Relaxed structures: Pm-3m ZrRu(111) on Fm-3m Cu(111)

4 cells of ZrRu(111) on 13 of Cu(111), with [01-1] along [3-41]; the film is strained by −1.1% and −1.1% in the plane and +1.5% along its normal. The learned potential PET-MAD placed the film on the substrate, for up to three pairs of terminations. DFT then relaxed up to 6 Å on each side of the interface, with the rest of the substrate held and the rest of the film rigid, and the same atoms of each slab alone.

The interface (78 Cu, 28 Ru and 28 Zr atoms), relaxed in r2SCAN+rVV10:
134
Lattice="-2.5239 8.7432 0 -6.3098 -6.5574 0 0 0 38.4" pbc="T T F"
Cu -6.309 -3.648 7.109
Cu -3.785 -3.648 7.109
Cu -7.571 -1.462 7.109
Cu -5.047 -1.462 7.109
Cu -2.523 -1.462 7.109
Cu -6.309 0.724 7.109
Cu -3.785 0.724 7.109
Cu -1.261 0.724 7.109
Cu -7.571 2.909 7.109
Cu -5.047 2.909 7.109
Cu -2.523 2.909 7.109
Cu -3.785 5.095 7.109
Cu -2.523 7.281 7.109
Cu -6.31 -5.106 9.136
Cu -5.048 -2.92 9.136
Cu -6.31 -0.734 9.136
Cu -3.786 -0.734 9.136
Cu -1.262 -0.734 9.136
Cu -7.572 1.452 9.136
Cu -5.048 1.452 9.136
Cu -2.524 1.452 9.136
Cu -6.31 3.638 9.136
Cu -3.786 3.638 9.136
Cu -1.262 3.638 9.136
Cu -5.048 5.823 9.136
Cu -2.524 5.823 9.136
Cu -5.043 -4.369 11.169
Cu -6.305 -2.184 11.169
Cu -3.781 -2.184 11.169
Cu -7.567 0.002 11.169
Cu -5.043 0.002 11.169
Cu -2.519 0.002 11.169
Cu -8.829 2.188 11.169
Cu -6.305 2.188 11.169
Cu -3.781 2.188 11.169
Cu -1.257 2.188 11.169
Cu -5.043 4.374 11.169
Cu -2.519 4.374 11.169
Cu -3.781 6.559 11.169
Cu -6.3 -3.646 13.209
Cu -3.787 -3.609 13.207
Cu -5.077 -1.452 13.211
Cu -7.593 -1.442 13.22
Cu -2.521 -1.441 13.22
Cu -6.322 0.735 13.225
Cu -3.79 0.74 13.199
Cu -1.262 0.736 13.222
Cu -7.58 2.914 13.221
Cu -5.055 2.924 13.201
Cu -2.531 2.927 13.2
Cu -3.795 5.119 13.228
Cu -2.53 7.297 13.258
Cu -3.843 -0.712 15.203
Cu -5.034 1.478 15.231
Cu -2.545 1.506 15.235
Cu -3.81 3.646 15.238
Cu -1.243 3.636 15.203
Cu -6.308 3.71 15.198
Cu -6.297 -5.104 15.282
Cu -5.058 -2.887 15.273
Cu -6.367 -0.709 15.281
Cu -1.27 -0.684 15.313
Cu -7.575 1.474 15.316
Cu -5.049 5.891 15.287
Cu -2.553 5.855 15.321
Cu -2.698 0.051 17.163
Cu -6.205 2.341 17.159
Cu -2.459 4.244 17.167
Cu -5.017 -4.373 17.331
Cu -6.343 -2.176 17.331
Cu -3.785 -2.125 17.336
Cu -5.137 0.065 17.288
Cu -1.263 2.114 17.291
Cu -4.964 4.439 17.29
Cu -7.622 -0.021 17.47
Cu -8.767 2.197 17.471
Cu -3.814 6.649 17.481
Cu -3.785 2.208 18.216
Ru -1.808 0.458 19.349
Ru -6.28 1.369 19.348
Ru -5.065 -2.892 19.375
Ru -3.277 4.792 19.352
Zr -4.342 -0.372 19.882
Zr -1.285 3.004 19.885
Zr -5.743 3.972 19.883
Zr -2.521 7.303 19.976
Ru -3.785 2.204 21.018
Ru -5.669 -5.447 21.081
Ru -2.528 -2.156 21.081
Ru -6.942 -1.081 21.083
Zr -5.048 -2.893 21.925
Zr -1.885 0.412 21.912
Zr -6.291 1.459 21.912
Zr -3.184 4.751 21.912
Ru -4.408 -0.338 22.909
Ru -1.272 2.941 22.91
Ru -5.68 4.018 22.908
Ru -2.524 7.307 22.918
Zr -5.675 -5.445 23.799
Zr -2.525 -2.16 23.799
Zr -6.946 -1.073 23.799
Zr -3.786 2.208 23.808
Ru -5.048 -2.891 24.779
Ru -1.893 0.388 24.779
Ru -6.31 1.481 24.779
Ru -3.155 4.759 24.779
Zr -4.417 -0.341 25.733
Zr -1.262 2.938 25.733
Zr -5.679 4.031 25.733
Zr -2.524 7.31 25.733
Ru -5.678 -5.441 26.693
Ru -2.523 -2.163 26.693
Ru -6.939 -1.07 26.693
Ru -3.784 2.209 26.693
Zr -5.047 -2.891 27.654
Zr -1.892 0.388 27.654
Zr -6.309 1.481 27.654
Zr -3.154 4.76 27.654
Ru -4.414 -0.341 28.616
Ru -1.259 2.937 28.616
Ru -5.676 4.03 28.616
Ru -2.521 7.309 28.616
Zr -5.676 -5.44 29.605
Zr -2.521 -2.162 29.605
Zr -6.938 -1.069 29.605
Zr -3.783 2.21 29.605
Ru -5.043 -2.892 30.369
Ru -1.889 0.387 30.369
Ru -6.306 1.48 30.369
Ru -3.151 4.758 30.369
Zr -4.412 -0.339 31.331
Zr -1.257 2.94 31.331
Zr -5.674 4.032 31.331
Zr -2.519 7.311 31.331

The strained slab of Pm-3m ZrRu(111) alone (28 Ru and 28 Zr atoms), relaxed in r2SCAN+rVV10:
56
Lattice="-2.5239 8.7432 0 -6.3098 -6.5574 0 0 0 25.6" pbc="T T F"
Ru -5.053 -2.885 6.834
Ru -1.898 0.393 6.834
Ru -6.315 1.486 6.834
Ru -3.161 4.764 6.834
Zr -4.426 -0.349 7.444
Zr -1.272 2.93 7.444
Zr -5.689 4.023 7.444
Zr -2.534 7.301 7.444
Ru -5.687 -5.442 8.441
Ru -2.532 -2.163 8.442
Ru -6.949 -1.071 8.441
Ru -3.794 2.208 8.442
Zr -5.057 -2.898 9.336
Zr -1.902 0.381 9.336
Zr -6.319 1.474 9.336
Zr -3.165 4.753 9.336
Ru -4.428 -0.353 10.31
Ru -1.273 2.925 10.31
Ru -5.69 4.018 10.31
Ru -2.535 7.297 10.31
Zr -5.689 -5.45 11.243
Zr -2.534 -2.171 11.243
Zr -6.951 -1.079 11.243
Zr -3.796 2.2 11.243
Ru -5.059 -2.904 12.204
Ru -1.904 0.375 12.204
Ru -6.321 1.468 12.204
Ru -3.166 4.747 12.204
Zr -4.428 -0.354 13.157
Zr -1.273 2.925 13.157
Zr -5.69 4.018 13.157
Zr -2.535 7.297 13.157
Ru -5.689 -5.454 14.118
Ru -2.534 -2.175 14.118
Ru -6.951 -1.083 14.118
Ru -3.796 2.196 14.118
Zr -5.058 -2.903 15.079
Zr -1.903 0.375 15.079
Zr -6.32 1.468 15.079
Zr -3.165 4.747 15.079
Ru -4.425 -0.354 16.041
Ru -1.27 2.924 16.041
Ru -5.687 4.017 16.041
Ru -2.532 7.296 16.041
Zr -5.687 -5.453 17.03
Zr -2.532 -2.175 17.03
Zr -6.949 -1.082 17.03
Zr -3.794 2.197 17.03
Ru -5.055 -2.905 17.794
Ru -1.9 0.374 17.794
Ru -6.316 1.467 17.794
Ru -3.162 4.746 17.794
Zr -4.423 -0.352 18.755
Zr -1.268 2.927 18.755
Zr -5.685 4.02 18.755
Zr -2.53 7.298 18.755

The interface (78 Cu, 28 Ru and 28 Zr atoms), relaxed in r2SCAN+rVV10:
134
Lattice="-2.5239 8.7432 0 -6.3098 -6.5574 0 0 0 38.4" pbc="T T F"
Cu -6.309 -3.648 7.107
Cu -3.785 -3.648 7.107
Cu -7.571 -1.462 7.107
Cu -5.047 -1.462 7.107
Cu -2.523 -1.462 7.107
Cu -6.309 0.724 7.107
Cu -3.785 0.724 7.107
Cu -1.261 0.724 7.107
Cu -7.571 2.909 7.107
Cu -5.047 2.909 7.107
Cu -2.523 2.909 7.107
Cu -3.785 5.095 7.107
Cu -2.523 7.281 7.107
Cu -6.31 -5.106 9.134
Cu -5.048 -2.92 9.134
Cu -6.31 -0.734 9.134
Cu -3.786 -0.734 9.134
Cu -1.262 -0.734 9.134
Cu -7.572 1.452 9.134
Cu -5.048 1.452 9.134
Cu -2.524 1.452 9.134
Cu -6.31 3.638 9.134
Cu -3.786 3.638 9.134
Cu -1.262 3.638 9.134
Cu -5.048 5.823 9.134
Cu -2.524 5.823 9.134
Cu -5.043 -4.369 11.167
Cu -6.305 -2.184 11.167
Cu -3.781 -2.184 11.167
Cu -7.567 0.002 11.167
Cu -5.043 0.002 11.167
Cu -2.519 0.002 11.167
Cu -8.829 2.188 11.167
Cu -6.305 2.188 11.167
Cu -3.781 2.188 11.167
Cu -1.257 2.188 11.167
Cu -5.043 4.374 11.167
Cu -2.519 4.374 11.167
Cu -3.781 6.559 11.167
Cu -6.31 -3.624 13.23
Cu -3.79 -3.619 13.219
Cu -7.589 -1.451 13.224
Cu -5.051 -1.459 13.201
Cu -2.521 -1.412 13.209
Cu -3.811 0.746 13.234
Cu -1.256 0.743 13.216
Cu -6.3 0.764 13.223
Cu -7.588 2.941 13.204
Cu -5.044 2.908 13.234
Cu -2.51 2.936 13.2
Cu -3.811 5.108 13.222
Cu -2.506 7.28 13.217
Cu -6.312 -0.689 15.174
Cu -1.176 -0.723 15.237
Cu -2.539 1.504 15.198
Cu -7.55 1.565 15.243
Cu -3.74 3.604 15.24
Cu -6.321 3.661 15.202
Cu -5.083 5.979 15.244
Cu -6.333 -5.051 15.311
Cu -5.046 -2.898 15.305
Cu -3.885 -0.7 15.261
Cu -1.261 3.687 15.31
Cu -2.618 5.791 15.294
Cu -5.062 1.488 15.497
Cu -2.514 0.004 16.997
Cu -7.577 0.07 17.018
Cu -4.986 4.46 16.983
Cu -4.956 -4.368 17.333
Cu -6.278 -2.039 17.266
Cu -1.34 2.193 17.335
Cu -6.322 -6.455 17.452
Cu -3.792 -2.182 17.545
Cu -5.12 0.049 17.64
Cu -3.737 2.19 17.634
Cu -6.246 2.328 17.628
Cu -2.437 4.43 17.552
Cu -3.762 6.624 17.667
Zr -6.299 -3.497 19.439
Zr -3.014 -0.188 19.405
Zr -7.633 0.722 19.413
Zr -4.544 4.233 19.394
Ru -5.659 -0.986 20.298
Ru -2.531 2.351 20.277
Ru -6.988 3.378 20.293
Ru -3.799 6.678 20.414
Zr -5.059 1.581 21.1
Zr -3.807 -2.751 21.223
Zr -0.608 0.492 21.219
Zr -1.938 4.832 21.216
Ru -6.324 -3.514 22.183
Ru -3.155 -0.207 22.165
Ru -7.572 0.84 22.168
Ru -4.459 4.128 22.16
Zr -5.694 -0.95 23.1
Zr -2.558 2.306 23.101
Zr -6.942 3.395 23.103
Zr -3.801 6.684 23.14
Ru -3.805 -2.785 24.075
Ru -0.645 0.493 24.078
Ru -5.064 1.584 24.06
Ru -1.913 4.859 24.072
Zr -6.326 -3.515 25.004
Zr -3.171 -0.236 25.004
Zr -7.588 0.857 25.004
Zr -4.433 4.136 25.004
Ru -5.695 -0.965 25.957
Ru -2.54 2.314 25.957
Ru -6.957 3.407 25.957
Ru -3.802 6.686 25.957
Zr -3.801 -2.785 26.928
Zr -0.646 0.493 26.928
Zr -5.063 1.586 26.928
Zr -1.908 4.865 26.928
Ru -6.324 -3.515 27.872
Ru -3.169 -0.236 27.872
Ru -7.586 0.857 27.872
Ru -4.431 4.135 27.872
Zr -5.692 -0.964 28.829
Zr -2.537 2.315 28.829
Zr -6.954 3.408 28.829
Zr -3.799 6.687 28.829
Ru -3.799 -2.786 29.703
Ru -0.644 0.493 29.703
Ru -5.061 1.586 29.703
Ru -1.906 4.864 29.703
Zr -6.319 -3.515 30.761
Zr -3.164 -0.236 30.761
Zr -7.58 0.857 30.761
Zr -4.426 4.136 30.761
Ru -5.69 -0.971 31.318
Ru -2.535 2.307 31.318
Ru -6.952 3.4 31.318
Ru -3.797 6.679 31.318

The strained slab of Pm-3m ZrRu(111) alone (28 Ru and 28 Zr atoms), relaxed in r2SCAN+rVV10:
56
Lattice="-2.5239 8.7432 0 -6.3098 -6.5574 0 0 0 25.6" pbc="T T F"
Zr -6.328 -3.484 6.859
Zr -3.174 -0.205 6.859
Zr -7.59 0.888 6.859
Zr -4.435 4.167 6.859
Ru -5.698 -0.936 7.814
Ru -2.543 2.343 7.814
Ru -6.96 3.436 7.814
Ru -3.805 6.715 7.814
Zr -3.805 -2.756 8.601
Zr -0.65 0.523 8.601
Zr -5.067 1.616 8.601
Zr -1.912 4.894 8.601
Ru -6.329 -3.483 9.574
Ru -3.174 -0.204 9.574
Ru -7.591 0.889 9.574
Ru -4.436 4.167 9.574
Zr -5.699 -0.936 10.539
Zr -2.544 2.343 10.539
Zr -6.961 3.436 10.539
Zr -3.806 6.714 10.539
Ru -3.806 -2.757 11.515
Ru -0.651 0.521 11.515
Ru -5.068 1.614 11.515
Ru -1.913 4.893 11.515
Zr -6.329 -3.483 12.439
Zr -3.174 -0.204 12.439
Zr -7.591 0.889 12.439
Zr -4.436 4.167 12.439
Ru -5.698 -0.933 13.392
Ru -2.543 2.346 13.392
Ru -6.96 3.439 13.392
Ru -3.805 6.717 13.392
Zr -3.805 -2.753 14.364
Zr -0.65 0.525 14.364
Zr -5.066 1.618 14.364
Zr -1.912 4.897 14.364
Ru -6.327 -3.483 15.306
Ru -3.172 -0.204 15.306
Ru -7.589 0.889 15.306
Ru -4.434 4.167 15.306
Zr -5.695 -0.932 16.264
Zr -2.54 2.347 16.264
Zr -6.957 3.44 16.264
Zr -3.802 6.718 16.264
Ru -3.803 -2.754 17.138
Ru -0.648 0.524 17.138
Ru -5.064 1.617 17.138
Ru -1.91 4.896 17.138
Zr -6.322 -3.483 18.196
Zr -3.167 -0.204 18.196
Zr -7.584 0.889 18.196
Zr -4.429 4.167 18.196
Ru -5.693 -0.939 18.753
Ru -2.538 2.339 18.753
Ru -6.955 3.432 18.753
Ru -3.8 6.711 18.753
